Relaxed crystal structures

Pd8Ag (I4/mmm), relaxed in r2SCAN:
{"group": "I4/mmm", "cell": {"a": 8.336, "c": 3.933}, "sites": [["Pd", "8h", 0.3324, 0.3324, 0], ["Pd", "8i", 0.334, 0, 0], ["Ag", "2a", 0, 0, 0]]}
